Relaxed surfaces of PdAu3Mo4C2 (P-3m1)

Miller indices refer to the conventional cell with roughly a = 6.0 Å, c = 9.2 Å. A slab's termination, or an adsorbate's site, needn't be the most stable one. Unless it was free, the lattice is the bulk crystal's, which may come from another functional.

A (0001) slab (6 Au, 4 C, 8 Mo and 2 Pd atoms), relaxed in RPBE:
20
Lattice="6.1819 0 0 -3.091 5.3537 0 0 0 21.346" pbc="T T F"
Au 1.543 0.891 7.306
Au 4.639 0.891 7.306
Au 3.091 3.572 7.306
Pd 0 3.569 7.386
Mo 0 1.795 9.569
Mo 3.091 1.785 9.555
Mo -1.537 4.456 9.569
Mo 1.537 4.456 9.569
C 0 0 10.673
C 3.091 0 10.673
C -1.545 2.677 10.673
C 1.545 2.677 10.673
Mo 1.554 0.897 11.777
Mo 4.627 0.897 11.777
Mo 0 3.569 11.791
Mo 3.091 3.559 11.777
Au 0 1.782 14.04
Pd 3.091 1.785 13.96
Au -1.548 4.463 14.04
Au 1.548 4.463 14.04

A (0001) slab with H added as an adsorbate (6 Au, 4 C, 1 H, 8 Mo and 2 Pd atoms), relaxed in RPBE with the first 12 atoms held:
21
Lattice="6.1819 0 0 -3.091 5.3537 0 0 0 21.346" pbc="T T F"
Au 1.543 0.891 6.056
Au 4.639 0.891 6.056
Pd 0 3.569 6.136
Au 3.091 3.572 6.056
Mo 0 1.795 8.319
Mo 3.091 1.785 8.305
Mo -1.537 4.456 8.319
Mo 1.537 4.456 8.319
C 0 0 9.423
C 3.091 0 9.423
C -1.545 2.677 9.423
C 1.545 2.677 9.423
Mo 4.629 0.892 10.521
Mo 0.002 3.571 10.53
Mo 3.087 3.563 10.521
Mo 1.554 0.897 10.551
H 1.659 0.958 12.669
Pd 3.201 1.848 12.758
Au -0.112 1.855 12.83
Au -1.54 4.329 12.83
Au 1.57 4.475 12.795

A (0001) slab with H added as an adsorbate (6 Au, 4 C, 1 H, 8 Mo and 2 Pd atoms), relaxed in RPBE with the first 12 atoms held:
21
Lattice="6.1819 0 0 -3.091 5.3537 0 0 0 21.346" pbc="T T F"
Au 1.543 0.891 6.056
Au 4.639 0.891 6.056
Pd 0 3.569 6.136
Au 3.091 3.572 6.056
Mo 0 1.795 8.319
Mo 3.091 1.785 8.305
Mo -1.537 4.456 8.319
Mo 1.537 4.456 8.319
C 0 0 9.423
C 3.091 0 9.423
C -1.545 2.677 9.423
C 1.545 2.677 9.423
Mo 1.55 0.895 10.54
Mo 4.625 0.891 10.528
Mo 0.014 3.577 10.532
Mo 3.084 3.56 10.528
Au 0.036 1.743 12.816
Pd 3.158 1.823 12.786
Au -1.563 4.514 12.816
Au 1.529 4.452 12.795
H 4.611 2.662 13.441

A (0001) slab with CO added as an adsorbate (6 Au, 5 C, 8 Mo, 1 O and 2 Pd atoms), relaxed in RPBE with the first 12 atoms held:
22
Lattice="6.1819 0 0 -3.091 5.3537 0 0 0 21.346" pbc="T T F"
Au 1.543 0.891 6.056
Au 4.639 0.891 6.056
Pd 0 3.569 6.136
Au 3.091 3.572 6.056
Mo 0 1.795 8.319
Mo 3.091 1.785 8.305
Mo -1.537 4.456 8.319
Mo 1.537 4.456 8.319
C 0 0 9.423
C 3.091 0 9.423
C -1.545 2.677 9.423
C 1.545 2.677 9.423
Mo 1.551 0.896 10.528
Mo 4.631 0.896 10.528
Mo 0 3.569 10.538
Mo 3.091 3.562 10.528
Au 0 1.776 12.775
Au -1.555 4.466 12.775
Au 1.553 4.465 12.775
Pd 3.088 1.783 12.93
C 3.1 1.779 14.893
O 3.107 1.775 16.046

A (0001) slab with CO added as an adsorbate (6 Au, 5 C, 8 Mo, 1 O and 2 Pd atoms), relaxed in RPBE with the first 12 atoms held:
22
Lattice="6.1819 0 0 -3.091 5.3537 0 0 0 21.346" pbc="T T F"
Au 1.543 0.891 6.056
Au 4.639 0.891 6.056
Pd 0 3.569 6.136
Au 3.091 3.572 6.056
Mo 0 1.795 8.319
Mo 3.091 1.785 8.305
Mo -1.537 4.456 8.319
Mo 1.537 4.456 8.319
C 0 0 9.423
C 3.091 0 9.423
C -1.545 2.677 9.423
C 1.545 2.677 9.423
Mo 1.557 0.88 10.529
Mo 4.624 0.899 10.528
Mo -0.022 3.582 10.546
Mo 3.107 3.565 10.529
Pd 3.107 1.772 12.687
Au 0.01 1.78 12.76
Au 1.551 4.453 12.761
Au -1.524 4.442 12.943
C -1.594 4.474 14.989
O -1.589 4.46 16.139
